Relaxed crystal structures

NaTlS (P21/m), relaxed in r2SCAN+rVV10:
{"group": "P2_1/m", "cell": {"a": 5.147, "b": 4.501, "c": 6.905, "beta": 108.74}, "sites": [["Na", "2e", 0.7833, 0.25, 0.0407], ["Tl", "2e", 0.2566, 0.25, 0.5924], ["S", "2e", 0.3569, 0.25, 0.2146]]}

NaTlS (R-3m), relaxed in r2SCAN+rVV10:
{"group": "R-3m", "cell": {"a": 4.438, "c": 27.733}, "sites": [["Na", "6c", 0, 0, 0.2984], ["Tl", "6c", 0, 0, 0.1244], ["S", "6c", 0, 0, 0.4014]]}

NaTlS (R-3m), relaxed in r2SCAN+rVV10:
{"group": "R-3m", "cell": {"a": 4.377, "c": 29.304}, "sites": [["Na", "6c", 0, 0, 0.3662], ["Tl", "6c", 0, 0, 0.1205], ["S", "6c", 0, 0, 0.2683]]}

NaAuS (Fddd), relaxed in r2SCAN+rVV10:
{"group": "Fddd", "origin": 2, "cell": {"a": 9.115, "b": 9.954, "c": 11.766}, "sites": [["Na", "16g", 0.125, 0.125, 0.7758], ["Au", "16c", 0, 0, 0], ["S", "16e", 0.392, 0.125, 0.125]]}

NaAuS (Cmme), relaxed in r2SCAN+rVV10:
{"group": "Cmme", "cell": {"a": 7.9, "b": 6.889, "c": 5.09}, "sites": [["Na", "4a", 0.25, 0, 0], ["Au", "4d", 0, 0, 0.5], ["S", "4g", 0, 0.25, 0.1976]]}

NaAuS (P42/ncm), relaxed in r2SCAN+rVV10:
{"group": "P4_2/ncm", "origin": 2, "cell": {"a": 5.07, "c": 10.518}, "sites": [["Na", "4b", 0.75, 0.25, 0.75], ["Au", "4d", 0, 0, 0], ["S", "4e", 0.25, 0.25, 0.1392]]}
